Relaxed point defects in CsMo3Te3 (P63/m)

Each is one defect in a periodic cell, named by the atoms that it adds and removes. Nearby atoms may have rearranged, and its site needn't be the most stable one. Unless it was free, the lattice is the bulk crystal's, which may come from another functional.

One interstitial H atom (Cs6HMo18Te18), relaxed in r2SCAN+rVV10 with the lattice free:
43
Lattice="-5.0759 -8.7917 0 10.1518 0 0 0 0 13.7764" pbc="T T T"
Te 1.861 -8.383 1.135
Te -3.061 -6.234 1.135
Te 1.261 -3.046 1.135
Mo 4.518 -7.412 1.178
Cs 5.096 -2.957 1.162
Mo 9.243 -1.23 1.178
Mo 1.527 -0.229 1.178
Mo 3.589 -8.616 3.414
Mo -4.127 -7.614 3.414
Cs 0.02 -5.888 3.431
Mo 0.598 -1.433 3.414
Te 3.855 -5.799 3.458
Te 8.177 -2.611 3.458
Te 3.255 -0.462 3.458
Te 1.856 -8.38 5.734
Te -3.056 -6.231 5.734
Te 1.261 -3.052 5.734
Cs 5.096 -2.957 5.74
Mo 4.517 -7.409 5.765
Mo 9.241 -1.232 5.765
Mo 1.53 -0.23 5.765
Mo 3.55 -8.61 7.986
Mo -4.102 -7.584 7.986
Cs 0.02 -5.888 8.029
Mo 0.612 -1.47 7.986
Te 3.859 -5.798 8.053
Te 8.174 -2.608 8.053
Te 3.255 -0.466 8.053
H 0.02 -0.027 9.184
Te 1.861 -8.379 10.315
Te -3.058 -6.237 10.315
Te 1.257 -3.047 10.315
Cs 5.096 -2.957 10.34
Mo 4.504 -7.375 10.383
Mo 9.218 -1.261 10.383
Mo 1.566 -0.235 10.383
Mo 3.586 -8.615 12.603
Mo -4.125 -7.613 12.603
Cs 0.02 -5.888 12.628
Te 3.855 -5.793 12.634
Te 8.172 -2.614 12.634
Mo 0.599 -1.435 12.603
Te 3.26 -0.465 12.634
